Relaxed structures from a DFT study of gaseous Rh(MeCp)(C2H4); name: (ethylene)(methylcyclopentadienyl)rhodium

They can include metastable forms and fragments. An ion may have rearranged or come apart. Learned potentials proposed many of the starting structures.

The neutral form of Rh(MeCp)(C2H4) (8 C, 11 H and 1 Rh atoms, singlet), relaxed in ωB97X-D3(BJ):
20
pbc="F F F"
Rh 0.915 -0.503 0.268
C 0.61 1.5 -0.649
C -0.56 0.928 0.005
C -1.882 0.66 -0.652
C -0.313 0.934 1.441
C 1.023 1.313 1.627
C 1.593 1.663 0.337
H 0.708 1.703 -1.714
H -1.744 0.318 -1.688
H -2.492 1.578 -0.675
H -2.445 -0.109 -0.104
H -1.026 0.639 2.21
H 1.553 1.355 2.579
H 2.615 2.006 0.176
C 0.005 -2.352 0.17
C 0.567 -2.007 -1.1
H 0.525 -3.09 0.796
H -1.08 -2.331 0.326
H -0.077 -1.716 -1.937
H 1.503 -2.491 -1.413

The cation of Rh(MeCp)(C2H4) (8 C, 11 H and 1 Rh atoms, charge +1, doublet), relaxed in ωB97X-D3(BJ):
20
pbc="F F F"
Rh 0.779 -0.571 0.642
C 0.755 1.198 -0.594
C -0.559 0.952 0.008
C -1.83 0.734 -0.745
C -0.415 1.118 1.422
C 0.968 1.34 1.688
C 1.67 1.479 0.441
H 0.967 1.195 -1.664
H -1.661 0.161 -1.667
H -2.242 1.715 -1.036
H -2.582 0.223 -0.128
H -1.211 1.014 2.16
H 1.416 1.45 2.677
H 2.736 1.677 0.325
C -0.29 -2.345 -0.097
C 0.729 -2.06 -0.985
H -0.139 -3.076 0.708
H -1.328 -2.083 -0.319
H 0.53 -1.565 -1.94
H 1.705 -2.556 -0.898

The anion of Rh(MeCp)(C2H4) (8 C, 11 H and 1 Rh atoms, charge -1, doublet), relaxed in ωB97X-D3(BJ):
20
pbc="F F F"
Rh 0.668 -0.643 0.259
C 0.404 1.442 -0.731
C -0.729 1.194 0.101
C -2.16 1.111 -0.353
C -0.266 1.099 1.451
C 1.155 1.269 1.44
C 1.573 1.491 0.094
H 0.376 1.568 -1.815
H -2.222 0.721 -1.382
H -2.661 2.098 -0.335
H -2.736 0.428 0.293
H -0.893 0.947 2.331
H 1.806 1.255 2.316
H 2.593 1.68 -0.242
C -0.097 -2.522 -0.142
C 1.151 -2.323 -0.854
H -0.103 -3.212 0.718
H -1.047 -2.541 -0.699
H 1.144 -2.196 -1.948
H 2.045 -2.864 -0.503
